Relaxed point defects in ZnBeTe2 (P-4m2)

Each is one defect in a periodic cell, named by the atoms that it adds and removes. Nearby atoms may have rearranged, and its site needn't be the most stable one. Unless it was free, the lattice is the bulk crystal's, which may come from another functional.

Mo in place of one Zn atom (Be12MoTe24Zn11, charge +2, atomic moments summing to 1.7 μB), relaxed in r2SCAN+rVV10:
48
Lattice="-4.1325 -8.265 -5.8986 4.1325 -8.265 5.8986 -8.265 4.1325 5.8986" pbc="T T T"
Be -6.288 -6.218 -2.911
Te -2.081 -12.38 -1.593
Te -6.205 -8.271 -1.599
Te -2.071 -8.27 -1.588
Te -2.098 -4.154 -1.605
Te -6.224 -4.141 -1.606
Zn -4.146 -8.257 0.007
Zn -4.161 -4.15 0.001
Mo -0.013 -0.005 0.016
Zn -8.217 -4.145 0.074
Te -0.016 -14.421 1.589
Te -4.136 -10.329 1.599
Te 0.001 -10.33 1.597
Te -8.242 -6.221 1.601
Te -4.119 -6.198 1.589
Te 0.019 -6.189 1.596
Te -8.251 -2.057 1.595
Te -4.145 -2.083 1.581
Te -0.001 -2.115 1.591
Be -6.201 -10.25 2.917
Be -2.073 -10.336 2.949
Be -6.165 -6.186 2.95
Be -2.058 -6.183 2.94
Be -10.251 -6.181 2.978
Be -10.262 -2.093 2.976
Be -6.19 -2.086 2.953
Be -2.142 -2.061 2.981
Te -6.193 -12.394 4.305
Te -2.049 -8.259 4.274
Te 2.045 -8.263 4.29
Te -6.16 -8.246 4.301
Te -6.196 -4.135 4.301
Te -2.069 -4.127 4.295
Te -6.18 -0.016 4.291
Zn -8.24 -8.196 5.822
Zn -8.261 -0.066 5.81
Zn -4.092 -8.271 5.893
Zn -8.25 -4.124 5.887
Zn -4.14 -4.129 5.89
Zn -0.024 -4.111 5.9
Zn -4.131 -0.006 5.901
Zn -0.073 -8.267 5.951
Te -4.131 -6.201 7.477
Te -0.028 -6.18 7.489
Te -4.115 -2.066 7.486
Be -6.183 -6.285 8.795
Be -2.095 -6.268 8.818
Be -6.167 -1.982 8.8

Mo in place of one Zn atom (Be12MoTe24Zn11), relaxed in r2SCAN+rVV10:
48
Lattice="-4.1325 -8.265 -5.8986 4.1325 -8.265 5.8986 -8.265 4.1325 5.8986" pbc="T T T"
Be -6.216 -6.182 -2.926
Be -2.05 -6.178 -2.919
Te -2.067 -12.394 -1.592
Te -6.197 -8.257 -1.594
Te -2.062 -8.254 -1.595
Te -6.2 -4.118 -1.586
Te -2.066 -4.111 -1.584
Mo -0.002 -16.513 0.013
Zn -4.137 -12.391 0.003
Zn 0.001 -12.38 0
Zn -8.26 -8.259 0.008
Zn -4.128 -8.253 0.002
Zn -8.259 -4.12 0.018
Zn -4.133 -4.12 0.009
Te -0.004 -14.434 1.614
Te -4.128 -10.321 1.589
Te -0.006 -10.31 1.59
Te -8.262 -6.192 1.599
Te -4.131 -6.188 1.595
Te 0.004 -6.177 1.59
Te -8.269 -2.054 1.61
Te -4.136 -2.057 1.601
Te -0.003 -2.057 1.616
Be -6.188 -10.304 2.942
Be -2.066 -10.321 2.952
Be -10.312 -6.197 2.971
Be -6.193 -6.19 2.956
Be -2.062 -6.19 2.95
Be -6.196 -2.054 2.959
Be -2.087 -2.065 2.974
Te -6.189 -12.385 4.297
Te -6.199 -8.253 4.306
Te -2.081 -8.254 4.3
Te 2.056 -8.253 4.291
Te -6.195 -4.122 4.306
Te -2.074 -4.131 4.311
Te -6.193 0.014 4.307
Zn -4.137 -8.265 5.908
Zn -0.015 -8.263 5.897
Zn -8.259 -4.108 5.9
Zn -4.136 -4.134 5.912
Zn -8.258 0.028 5.898
Te -4.132 -6.199 7.499
Te 0.002 -6.195 7.489
Te -4.123 -2.059 7.496
Be -6.205 -6.206 8.832
Be -2.057 -6.203 8.839
Be -6.198 -2.039 8.833

Mo in place of one Zn atom (Be12MoTe24Zn11, charge -2), loosely relaxed in r2SCAN+rVV10:
48
Lattice="-4.1325 -8.265 -5.8986 4.1325 -8.265 5.8986 -8.265 4.1325 5.8986" pbc="T T T"
Be -2.127 -10.364 -2.969
Be -2.125 -6.156 -2.965
Be -6.263 -6.092 -2.874
Te -2.093 -12.447 -1.658
Te -2.104 -8.261 -1.64
Te -6.213 -8.249 -1.597
Te -2.123 -4.093 -1.621
Te -6.251 -4.042 -1.545
Zn -0.034 -12.46 -0.036
Zn -4.151 -8.265 -0.003
Zn -0.05 -8.279 -0.024
Zn -8.384 -4.1 -0.043
Zn -4.162 -4.053 0.016
Zn -0.07 -4.077 0.006
Zn -2.554 0.005 0.857
Te -0.066 -10.363 1.515
Te -4.128 -10.342 1.549
Te -0.067 -6.194 1.519
Te -0.106 -14.451 1.63
Te -8.331 -6.183 1.556
Te -4.157 -6.182 1.564
Te -0.11 -2.059 1.635
Te -8.341 -2.038 1.564
Te -4.163 -2.027 1.624
Be -6.219 -10.326 2.867
Be -6.24 -6.205 2.904
Be -6.252 -2.052 2.921
Be -2.091 -10.248 2.967
Be -2.099 -6.299 2.97
Be -2.132 -2.151 3.026
Te 1.883 -8.278 4.053
Te -6.282 -12.39 4.203
Te -6.238 -8.279 4.244
Te -2.077 -4.224 4.334
Te -6.249 -4.136 4.269
Te -6.271 0.016 4.283
Te -1.928 -8.275 4.353
Zn -4.076 -8.288 5.744
Zn -4.171 0.022 5.845
Mo 3.952 -8.254 5.875
Zn -4.168 -4.18 5.871
Zn 0.013 -4.192 5.896
Te -4.161 -6.262 7.415
Te -4.148 -2.059 7.398
Te -0.004 -6.222 7.501
Be -6.241 -6.209 8.726
Be -6.235 -2.09 8.722
Be -2.09 -6.209 8.783

Mo in place of one Zn atom (Be12MoTe24Zn11, charge -4, atomic moments summing to 1.8 μB), loosely relaxed in r2SCAN+rVV10:
48
Lattice="-4.1325 -8.265 -5.8986 4.1325 -8.265 5.8986 -8.265 4.1325 5.8986" pbc="T T T"
Be -2.021 -10.403 -2.882
Be -6.157 -6.057 -2.905
Te -2.009 -12.482 -1.582
Te -6.178 -8.225 -1.604
Te -2.002 -8.237 -1.601
Te -6.378 -4.073 -1.494
Te -2.037 -4.046 -1.533
Zn -4.083 -8.232 -0.051
Zn -4.224 -4.084 -0.094
Zn -8.267 -8.183 -0.026
Mo -12.121 -4.125 -0.021
Zn 0.028 -3.98 0.076
Zn -9.783 -4.126 0.81
Te -4.066 -10.31 1.495
Te 0.02 -10.354 1.562
Te -8.227 -6.196 1.637
Te -4.116 -6.174 1.569
Te 0.013 -6.183 1.559
Te -8.217 -2.068 1.631
Te -4.101 -2.051 1.591
Te 0.032 -14.46 1.711
Te 0.038 -2.027 1.722
Be -6.193 -10.37 2.799
Be -2.029 -10.403 2.949
Be -2.042 -6.225 2.925
Be -6.18 -6.251 2.962
Be -2.039 -2.071 2.967
Be -10.282 -1.95 3
Be -6.168 -2.005 2.969
Te -6.062 -12.429 3.948
Te -6.201 -8.352 4.246
Te 2.21 -8.28 4.221
Te -2.021 -8.295 4.264
Te -2.064 -4.167 4.309
Te -6.184 -4.135 4.28
Te -6.206 0.073 4.284
Zn -4.135 -8.376 5.832
Zn 0.16 -8.294 5.773
Zn -4.137 -4.166 5.894
Zn 0.041 -4.166 5.873
Zn -8.239 -4.142 5.927
Zn -8.222 -8.384 5.951
Te -4.145 -6.279 7.395
Te 0.086 -6.257 7.404
Te -4.148 -2.039 7.388
Be -2.043 -6.22 8.686
Be -6.179 -6.194 8.823
Be -6.191 -2.105 8.82

Mo in place of one Zn atom (Be12MoTe24Zn11, charge -3, atomic moments summing to 2.7 μB), relaxed in r2SCAN+rVV10:
48
Lattice="-4.1325 -8.265 -5.8986 4.1325 -8.265 5.8986 -8.265 4.1325 5.8986" pbc="T T T"
Be -2.077 -10.396 -2.896
Be -6.215 -6.102 -2.903
Be -2.095 -6.126 -2.903
Te -2.064 -12.505 -1.634
Te -2.092 -8.258 -1.628
Te -6.216 -8.24 -1.602
Te -6.254 -4.049 -1.55
Te -2.105 -4.032 -1.607
Zn -8.408 -4.092 -0.055
Zn -0.021 -12.535 -0.007
Zn -4.145 -8.259 -0.013
Zn -0.056 -8.272 -0.006
Zn -4.161 -4.057 0.005
Zn -0.064 -4.004 0.012
Zn -2.703 -0.008 0.81
Te -0.085 -10.391 1.476
Te -4.136 -10.339 1.54
Te -0.092 -6.153 1.482
Te -8.324 -6.179 1.558
Te -4.164 -6.18 1.568
Te -8.337 -2.031 1.571
Te -0.006 -14.466 1.699
Te -4.178 -2.056 1.662
Te 0.003 -2.081 1.722
Be -6.221 -10.351 2.88
Be -2.086 -10.259 2.949
Be -6.247 -6.214 2.91
Be -6.273 -2.05 2.945
Be -2.093 -6.295 2.955
Be -2.085 -2.128 2.998
Te 1.877 -8.275 3.937
Te -6.309 -12.385 4.216
Te -6.236 -8.293 4.241
Te -1.928 -8.281 4.331
Te -2.08 -4.214 4.317
Te -6.256 -4.144 4.271
Te -6.268 0.032 4.281
Zn -4.069 -8.283 5.744
Mo 3.814 -8.288 5.841
Zn -4.168 0.022 5.848
Zn -4.167 -4.176 5.865
Zn 0.015 -4.189 5.877
Te -4.158 -6.254 7.408
Te -4.152 -2.063 7.394
Te -0.009 -6.199 7.527
Be -6.255 -6.202 8.697
Be -6.252 -2.083 8.692
Be -2.099 -6.178 8.807

Mo in place of one Zn atom (Be12MoTe24Zn11, charge -1, atomic moments summing to 2.3 μB), relaxed in r2SCAN+rVV10:
48
Lattice="-4.1325 -8.265 -5.8986 4.1325 -8.265 5.8986 -8.265 4.1325 5.8986" pbc="T T T"
Be -2.064 -10.337 -2.89
Be -6.176 -6.181 -2.913
Be -2.044 -6.161 -2.89
Te -2.045 -12.431 -1.585
Te -6.2 -8.247 -1.564
Te -2.043 -8.248 -1.577
Te -6.178 -4.105 -1.577
Te -2.034 -4.083 -1.568
Zn -4.111 -12.402 -0.002
Zn 0.003 -8.252 0.035
Zn -8.275 -8.244 0.009
Zn -4.107 -8.235 -0.002
Zn -8.289 -4.102 -0.02
Zn -4.108 -4.101 0.008
Zn -0.009 -12.492 0.073
Zn -0.002 -4.013 0.082
Te -4.108 -10.31 1.561
Te -0.016 -10.347 1.564
Te -8.292 -6.171 1.596
Te -4.147 -6.176 1.602
Te -0.023 -6.164 1.574
Te -8.277 -2.045 1.601
Te -4.127 -2.043 1.617
Te 0.033 -14.52 1.691
Te -0.005 -1.993 1.71
Be -6.18 -10.304 2.904
Be -2.059 -10.321 2.947
Be 2.043 -6.189 2.92
Be -6.225 -6.19 2.957
Be -2.073 -6.2 2.956
Be -2.071 -2.066 3.006
Be -6.207 -2.035 2.96
Te -6.122 -12.372 4.187
Te 1.996 -8.27 4.191
Te -6.237 -8.267 4.296
Te -2.096 -8.262 4.303
Te -6.211 -4.115 4.307
Te -2.073 -4.148 4.329
Te -6.216 0.035 4.317
Zn -4.167 -8.26 5.88
Zn 0.024 -8.274 5.865
Zn -4.143 -4.142 5.907
Te -4.134 -6.205 7.485
Te 0.045 -6.217 7.474
Te -4.141 -2.059 7.476
Be -6.218 -6.21 8.816
Be -2.034 -6.198 8.811
Mo -4.133 -4.133 11.76

Mo in place of one Zn atom (Be12MoTe24Zn11, charge +1, atomic moments summing to 2.5 μB), relaxed in r2SCAN+rVV10:
48
Lattice="-4.1325 -8.265 -5.8986 4.1325 -8.265 5.8986 -8.265 4.1325 5.8986" pbc="T T T"
Be -6.256 -6.198 -2.884
Te -2.055 -12.423 -1.58
Te -6.21 -8.259 -1.572
Te -6.244 -4.124 -1.574
Te -2.072 -4.111 -1.568
Te -2.051 -8.263 -1.548
Zn -4.139 -8.248 0.017
Zn -8.321 -4.132 0.026
Zn -4.159 -4.133 0.007
Te -0.007 -10.37 1.573
Te -4.119 -10.33 1.581
Te -8.273 -6.199 1.598
Te -4.129 -6.19 1.602
Te 0.004 -6.166 1.575
Te -8.276 -2.059 1.594
Te -4.128 -2.061 1.59
Te 0.018 -14.448 1.726
Te 0.022 -2.062 1.699
Be -6.202 -10.291 2.883
Be -2.064 -10.342 2.946
Be -6.195 -6.195 2.947
Be -2.056 -6.19 2.945
Be -6.201 -2.068 2.939
Be -10.265 -6.194 3.029
Be -10.262 -2.064 3.038
Be -2.112 -2.061 3.006
Te -6.223 -12.41 4.203
Te 2.067 -8.281 4.159
Te -6.192 -8.277 4.285
Te -2.033 -8.269 4.279
Te -6.209 -4.13 4.288
Te -2.07 -4.139 4.309
Te -6.212 0.008 4.281
Zn -8.244 -8.317 5.887
Zn -4.109 -8.294 5.859
Zn 0.038 -8.277 5.879
Mo 4.096 -8.244 5.911
Zn -8.237 -4.134 5.92
Zn -4.153 -4.135 5.877
Zn -0.004 -4.13 5.896
Zn -8.255 0.046 5.89
Zn -4.158 0.024 5.881
Te -4.134 -6.222 7.436
Te -4.128 -2.053 7.445
Te 0.017 -6.21 7.467
Be -6.189 -6.277 8.766
Be -2.075 -6.253 8.768
Be -6.181 -2.01 8.773

Mo in place of one Zn atom (Be12MoTe24Zn11, charge +3, atomic moments summing to 1.1 μB), loosely relaxed in r2SCAN+rVV10:
48
Lattice="-4.1325 -8.265 -5.8986 4.1325 -8.265 5.8986 -8.265 4.1325 5.8986" pbc="T T T"
Be -6.288 -6.227 -2.916
Te -2.083 -12.384 -1.597
Te -6.215 -8.275 -1.593
Te -2.064 -8.272 -1.593
Te -6.232 -4.152 -1.605
Te -2.094 -4.156 -1.613
Zn -4.141 -8.256 -0.015
Zn -4.152 -4.153 -0.02
Mo -0.012 0 0.013
Zn -8.229 -4.137 0.064
Te -0.02 -14.426 1.573
Te -4.138 -10.328 1.614
Te 0.009 -10.335 1.595
Te -8.248 -6.217 1.602
Te -4.119 -6.202 1.61
Te 0.021 -6.189 1.6
Te -4.135 -2.089 1.598
Te 0.011 -2.105 1.573
Te -8.252 -2.049 1.593
Be -2.058 -10.346 2.941
Be -6.206 -10.244 2.911
Be -6.172 -6.173 2.947
Be -2.048 -6.182 2.94
Be -10.251 -6.181 2.984
Be -10.26 -2.093 2.982
Be -6.193 -2.078 2.951
Be -2.128 -2.062 2.981
Te -6.209 -12.392 4.318
Te -2.045 -8.271 4.28
Te 2.061 -8.276 4.302
Te -6.162 -8.244 4.301
Te -6.195 -4.122 4.305
Te -2.074 -4.127 4.3
Te -6.184 -0.014 4.295
Zn -8.251 -8.183 5.815
Zn -8.266 -0.065 5.817
Zn -4.091 -8.268 5.879
Zn -0.049 -8.277 5.936
Zn -8.25 -4.121 5.897
Zn -4.141 -4.122 5.894
Zn -0.023 -4.122 5.894
Zn -4.136 0.001 5.894
Te -4.134 -6.2 7.478
Te -0.04 -6.186 7.506
Te -4.126 -2.053 7.489
Be -6.18 -6.291 8.799
Be -2.103 -6.272 8.826
Be -6.174 -1.982 8.806

Mo in place of one Zn atom (Be12MoTe24Zn11, charge +2, atomic moments summing to 1.8 μB), relaxed in HSE06:
48
Lattice="-4.1325 -8.265 -5.8986 4.1325 -8.265 5.8986 -8.265 4.1325 5.8986" pbc="T T T"
Be -6.292 -6.223 -2.913
Te -2.085 -12.375 -1.614
Te -6.203 -8.273 -1.612
Te -2.064 -8.273 -1.599
Te -2.101 -4.164 -1.62
Te -6.225 -4.147 -1.625
Zn -4.14 -8.26 0.009
Zn -4.162 -4.156 0.004
Mo -0.013 -0.003 0.015
Zn -8.22 -4.138 0.065
Te -0.016 -14.435 1.603
Te -4.137 -10.331 1.62
Te 0.003 -10.336 1.626
Te -8.238 -6.215 1.611
Te -4.116 -6.202 1.607
Te 0.022 -6.193 1.62
Te -8.25 -2.052 1.605
Te -4.147 -2.084 1.595
Te -0.001 -2.097 1.604
Be -6.207 -10.248 2.919
Be -6.166 -6.185 2.948
Be -2.058 -6.185 2.944
Be -2.074 -10.336 2.955
Be -10.245 -6.176 2.974
Be -10.257 -2.101 2.974
Be -6.193 -2.087 2.951
Be -2.145 -2.057 2.977
Te -6.21 -12.396 4.287
Te -2.042 -8.259 4.265
Te 2.062 -8.264 4.278
Te -6.167 -8.243 4.285
Te -6.197 -4.134 4.283
Te -2.065 -4.123 4.273
Te -6.186 -0.021 4.277
Zn -8.248 -8.193 5.822
Zn -8.264 -0.07 5.818
Zn -4.1 -8.267 5.887
Zn -8.243 -4.132 5.895
Zn -4.137 -4.124 5.882
Zn -0.024 -4.105 5.895
Zn -4.133 0.004 5.895
Zn -0.065 -8.264 5.958
Te -4.133 -6.199 7.488
Te -0.035 -6.17 7.507
Te -4.115 -2.06 7.495
Be -6.176 -6.291 8.8
Be -2.103 -6.274 8.821
Be -6.16 -1.98 8.802

Mo in place of one Zn atom (Be12MoTe24Zn11, charge +1, atomic moments summing to 2.5 μB), loosely relaxed in HSE06:
48
Lattice="-4.1325 -8.265 -5.8986 4.1325 -8.265 5.8986 -8.265 4.1325 5.8986" pbc="T T T"
Be -6.25 -6.206 -2.889
Te -2.056 -12.419 -1.602
Te -6.213 -8.262 -1.579
Te -2.049 -8.265 -1.563
Te -6.249 -4.132 -1.59
Te -2.077 -4.116 -1.589
Zn -4.134 -8.255 0.019
Zn -8.331 -4.126 0.018
Zn -4.16 -4.134 0.011
Te -0.005 -10.37 1.596
Te -4.125 -10.338 1.603
Te -8.271 -6.191 1.612
Te -4.13 -6.194 1.617
Te 0.007 -6.161 1.591
Te -8.275 -2.056 1.605
Te -4.128 -2.06 1.607
Te 0.023 -14.471 1.727
Te 0.024 -2.037 1.704
Be -6.209 -10.296 2.892
Be -6.196 -6.195 2.948
Be -2.056 -6.191 2.944
Be -6.203 -2.069 2.939
Be -2.066 -10.345 2.95
Be -10.265 -6.19 3.022
Be -10.261 -2.069 3.032
Be -2.108 -2.057 3.001
Te -6.253 -12.412 4.199
Te 2.086 -8.282 4.156
Te -6.193 -8.276 4.269
Te -2.03 -8.27 4.266
Te -6.204 -4.129 4.274
Te -2.064 -4.136 4.289
Te -6.21 0.005 4.267
Zn -8.244 -8.315 5.884
Zn -4.113 -8.289 5.856
Zn 0.04 -8.277 5.883
Mo 4.099 -8.244 5.902
Zn -8.235 -4.133 5.919
Zn -4.145 -4.132 5.875
Zn -0.001 -4.129 5.894
Zn -4.162 0.025 5.892
Zn -8.257 0.053 5.887
Te -4.131 -6.221 7.448
Te 0.014 -6.204 7.488
Te -4.129 -2.054 7.462
Be -6.182 -6.274 8.77
Be -2.08 -6.252 8.776
Be -6.178 -2.015 8.777

Mo in place of one Zn atom (Be12MoTe24Zn11, charge -1, atomic moments summing to 2.3 μB), relaxed in HSE06:
48
Lattice="-4.1325 -8.265 -5.8986 4.1325 -8.265 5.8986 -8.265 4.1325 5.8986" pbc="T T T"
Be -2.072 -10.335 -2.894
Be -6.164 -6.186 -2.918
Be -2.047 -6.163 -2.892
Te -2.053 -12.43 -1.6
Te -6.211 -8.249 -1.577
Te -2.044 -8.248 -1.585
Te -6.187 -4.111 -1.593
Te -2.043 -4.085 -1.579
Zn -4.119 -12.407 0.002
Zn 0.005 -8.255 0.032
Zn -8.282 -8.235 0.009
Zn -4.119 -8.239 -0.002
Zn -8.296 -4.106 -0.014
Zn -4.119 -4.102 0.012
Zn -0.009 -12.489 0.066
Zn 0.003 -4.018 0.079
Te -4.108 -10.313 1.578
Te -0.014 -10.346 1.587
Te -8.292 -6.17 1.617
Te -4.143 -6.18 1.617
Te -0.017 -6.168 1.595
Te -8.276 -2.047 1.617
Te -4.121 -2.041 1.633
Te 0.04 -14.517 1.693
Te -0.006 -1.992 1.712
Be -6.182 -10.311 2.905
Be 2.05 -6.198 2.926
Be -2.06 -10.324 2.95
Be -6.223 -6.191 2.954
Be -2.071 -6.198 2.958
Be -2.062 -2.065 3.003
Be -6.205 -2.035 2.955
Te -6.133 -12.371 4.183
Te 2 -8.275 4.186
Te -6.229 -8.269 4.279
Te -2.087 -8.262 4.288
Te -6.213 -4.116 4.285
Te -2.077 -4.145 4.314
Te -6.213 0.036 4.295
Zn -4.16 -8.261 5.882
Zn 0.03 -8.268 5.87
Zn -4.149 -4.13 5.902
Te -4.13 -6.199 7.491
Te 0.047 -6.212 7.496
Te -4.139 -2.05 7.488
Be -6.21 -6.207 8.818
Be -2.034 -6.19 8.812
Mo -4.134 -4.13 11.751

Mo in place of one Zn atom (Be12MoTe24Zn11, charge -2), relaxed in HSE06:
48
Lattice="-4.1325 -8.265 -5.8986 4.1325 -8.265 5.8986 -8.265 4.1325 5.8986" pbc="T T T"
Be -2.135 -10.365 -2.977
Be -2.13 -6.159 -2.973
Be -6.246 -6.094 -2.884
Te -2.1 -12.447 -1.674
Te -2.105 -8.263 -1.657
Te -6.214 -8.249 -1.614
Te -2.126 -4.095 -1.642
Te -6.25 -4.047 -1.565
Zn -0.04 -12.463 -0.025
Zn -4.15 -8.258 -0.009
Zn -0.049 -8.278 -0.024
Zn -8.386 -4.091 -0.04
Zn -4.163 -4.064 0.019
Zn -0.069 -4.071 0.006
Zn -2.566 0.009 0.856
Te -0.059 -10.361 1.541
Te -0.063 -6.19 1.54
Te -0.096 -14.482 1.629
Te -4.133 -10.341 1.56
Te -8.333 -6.184 1.567
Te -4.163 -6.187 1.586
Te -8.335 -2.03 1.579
Te -4.162 -2.04 1.649
Te -0.105 -2.034 1.636
Be -6.22 -10.335 2.874
Be -6.247 -6.209 2.905
Be -6.253 -2.055 2.925
Be -2.095 -10.251 2.964
Be -2.101 -6.301 2.969
Be -2.121 -2.151 3.018
Te 1.894 -8.281 4.045
Te -6.3 -12.388 4.205
Te -6.24 -8.282 4.234
Te -1.919 -8.278 4.333
Te -2.081 -4.223 4.313
Te -6.251 -4.14 4.254
Te -6.268 0.017 4.263
Zn -4.067 -8.284 5.744
Zn -4.17 0.022 5.841
Mo 3.945 -8.259 5.866
Zn -4.17 -4.165 5.869
Zn 0.006 -4.196 5.898
Te -4.154 -6.253 7.421
Te -4.147 -2.055 7.417
Te -0.006 -6.21 7.537
Be -6.229 -6.2 8.729
Be -6.231 -2.1 8.729
Be -2.098 -6.198 8.794

Mo in place of one Zn atom (Be12MoTe24Zn11, charge -3, atomic moments summing to 0.8 μB), relaxed in HSE06:
48
Lattice="-4.1325 -8.265 -5.8986 4.1325 -8.265 5.8986 -8.265 4.1325 5.8986" pbc="T T T"
Be -2.121 -10.383 -2.96
Be -2.117 -6.142 -2.955
Be -6.198 -6.109 -2.924
Te -2.08 -12.485 -1.677
Te -2.088 -8.264 -1.652
Te -6.202 -8.247 -1.627
Te -6.231 -4.056 -1.581
Te -2.1 -4.061 -1.644
Zn -8.397 -4.089 -0.076
Zn -0.032 -12.525 -0.009
Zn -4.142 -8.266 -0.017
Zn -0.054 -8.28 -0.008
Zn -4.147 -4.055 0.004
Zn -0.058 -4.01 0.026
Zn -2.618 0.012 0.824
Te -0.071 -10.385 1.508
Te -0.074 -6.17 1.509
Te -0.028 -14.524 1.635
Te -4.131 -10.351 1.554
Te -8.32 -6.177 1.564
Te -4.158 -6.186 1.575
Te -8.324 -2.04 1.58
Te -0.036 -1.987 1.639
Te -4.174 -2.054 1.661
Be -6.216 -10.361 2.884
Be -2.082 -10.264 2.946
Be -6.242 -6.214 2.9
Be -6.254 -2.062 2.933
Be -2.091 -6.296 2.951
Be -2.075 -2.128 2.975
Te 1.859 -8.284 3.961
Te -6.341 -12.379 4.244
Te -6.232 -8.289 4.227
Te -1.914 -8.282 4.31
Te -2.066 -4.214 4.288
Te -6.254 -4.148 4.262
Te -6.263 0.026 4.261
Zn -4.056 -8.29 5.739
Mo 3.854 -8.258 5.829
Zn -4.156 0.028 5.831
Zn -4.154 -4.167 5.854
Zn 0.017 -4.208 5.883
Te -4.141 -6.253 7.409
Te -4.136 -2.056 7.399
Te -0.015 -6.191 7.554
Be -6.231 -6.197 8.695
Be -6.232 -2.107 8.696
Be -2.095 -6.157 8.815

Mo in place of one Zn atom (Be12MoTe24Zn11, charge +4), loosely relaxed in HSE06:
48
Lattice="-4.1325 -8.265 -5.8986 4.1325 -8.265 5.8986 -8.265 4.1325 5.8986" pbc="T T T"
Be -6.354 -6.243 -2.877
Te -2.097 -12.369 -1.608
Te -6.2 -8.286 -1.605
Te -2.063 -8.283 -1.593
Te -2.127 -4.191 -1.628
Te -6.238 -4.146 -1.64
Zn -4.168 -12.35 -0.002
Zn -4.135 -8.243 0.01
Zn -4.186 -4.172 0.001
Zn -8.141 -4.14 0.13
Te 0.03 -2.042 1.539
Te -0.016 -14.511 1.563
Te -4.133 -10.33 1.64
Te 0.004 -10.344 1.626
Te -8.226 -6.231 1.625
Te -4.112 -6.201 1.624
Te 0.02 -6.185 1.626
Te -4.151 -2.101 1.6
Te -8.243 -2.034 1.607
Be -6.199 -10.126 2.851
Be -6.15 -6.157 2.949
Be -2.05 -6.169 2.941
Be -6.193 -2.103 2.944
Be -2.067 -10.334 2.955
Be -10.185 -6.174 3.009
Be -10.206 -2.119 3.001
Be -2.188 -2.05 2.997
Te -2.019 -8.252 4.246
Te 2.105 -8.279 4.311
Te -6.149 -8.222 4.299
Te -6.194 -4.126 4.288
Te -2.043 -4.113 4.254
Te -6.186 -0.031 4.282
Te -6.317 -12.385 4.396
Zn -8.248 -8.137 5.778
Zn -8.285 -0.138 5.768
Zn -4.064 -8.26 5.88
Mo 4.089 -8.266 5.905
Zn -8.232 -4.132 5.902
Zn -4.12 -4.12 5.859
Zn -4.138 0.003 5.9
Zn -0.137 -8.271 6.01
Te -4.135 -6.183 7.485
Te -0.054 -6.149 7.521
Te -4.107 -2.076 7.503
Be -6.184 -6.372 8.758
Be -2.117 -6.373 8.761
Be -6.164 -1.914 8.761

Mo in place of one Zn atom (Be12MoTe24Zn11, charge -4), loosely relaxed in HSE06:
48
Lattice="-4.1325 -8.265 -5.8986 4.1325 -8.265 5.8986 -8.265 4.1325 5.8986" pbc="T T T"
Be -2.14 -10.365 -2.962
Be -2.123 -6.16 -2.96
Be -6.17 -6.098 -2.911
Te -2.09 -12.493 -1.686
Te -2.086 -4.053 -1.657
Te -2.1 -8.263 -1.643
Te -6.203 -8.244 -1.605
Te -6.187 -4.055 -1.566
Zn -8.392 -4.096 -0.117
Zn -0.06 -12.554 0
Zn -4.141 -8.274 0.007
Zn -0.073 -8.279 0.016
Zn -4.111 -4.043 0.013
Zn -0.068 -3.982 0.035
Zn -2.65 0.031 0.827
Te -0.077 -10.398 1.507
Te -0.091 -6.155 1.513
Te -0.023 -14.57 1.62
Te -4.126 -10.362 1.583
Te -8.331 -6.164 1.573
Te -4.168 -6.18 1.589
Te -8.327 -2.06 1.586
Te -0.039 -1.936 1.616
Te -4.183 -2.055 1.688
Be -6.221 -10.388 2.912
Be -6.261 -6.217 2.914
Be -2.066 -10.271 2.951
Be -2.102 -6.29 2.957
Be -6.267 -2.068 2.951
Be -2.065 -2.121 2.975
Te 1.812 -8.291 3.948
Te -6.246 -8.298 4.239
Te -6.388 -12.377 4.295
Te -1.928 -8.28 4.317
Te -6.27 -4.154 4.281
Te -2.068 -4.204 4.296
Te -6.262 0.032 4.274
Zn -4.069 -8.296 5.759
Mo 3.788 -8.253 5.77
Zn -4.159 -4.168 5.866
Zn 0.022 -4.21 5.893
Zn -4.161 0.023 5.858
Te -4.134 -6.249 7.427
Te -4.14 -2.068 7.425
Te -0.013 -6.165 7.601
Be -6.218 -6.193 8.697
Be -6.233 -2.118 8.706
Be -2.094 -6.131 8.85

Co in place of one Zn atom (Be12CoTe24Zn11, charge +1, atomic moments summing to 3.3 μB), loosely relaxed in r2SCAN+rVV10:
48
Lattice="-4.1325 -8.265 -5.8986 4.1325 -8.265 5.8986 -8.265 4.1325 5.8986" pbc="T T T"
Co -4.141 -8.259 -5.889
Be -6.182 -6.207 -2.963
Be -2.081 -10.331 -2.949
Be -2.081 -6.197 -2.946
Te -2.061 -12.397 -1.607
Te -6.211 -8.268 -1.588
Te -2.053 -8.267 -1.606
Te -6.21 -4.141 -1.591
Te -2.066 -4.133 -1.603
Zn -0.011 -12.4 -0.002
Zn -4.123 -8.266 -0.039
Zn -0.004 -8.252 0.004
Zn -8.285 -4.139 -0.021
Zn -4.136 -4.136 -0.025
Zn -0.01 -4.116 -0.003
Te 0 -14.469 1.567
Te -4.132 -10.331 1.608
Te 0.004 -10.331 1.584
Te -8.269 -6.199 1.599
Te -4.127 -6.206 1.612
Te 0.013 -6.187 1.583
Te -8.269 -2.071 1.597
Te -4.129 -2.067 1.61
Te -0.001 -2.047 1.57
Be -6.2 -10.333 2.945
Be -2.046 -10.335 2.938
Be -6.198 -6.196 2.948
Be -2.039 -6.2 2.938
Be -6.199 -2.064 2.945
Be -2.047 -2.066 2.939
Be 2.056 -10.331 2.957
Be 2.061 -6.199 2.957
Te -6.229 -12.399 4.325
Te -6.199 -8.269 4.303
Te -2.066 -8.267 4.309
Te 2.102 -8.264 4.305
Te -6.198 -4.127 4.305
Te -2.075 -4.134 4.305
Te -6.203 0.005 4.302
Zn -4.129 -8.269 5.885
Zn 0.036 -8.272 5.857
Zn -4.135 -4.138 5.897
Zn 0.006 -4.138 5.87
Zn -4.141 -0.006 5.891
Te -4.136 -6.205 7.496
Te 0.001 -6.204 7.505
Te -4.136 -2.064 7.496
Be -2.069 -6.199 8.844
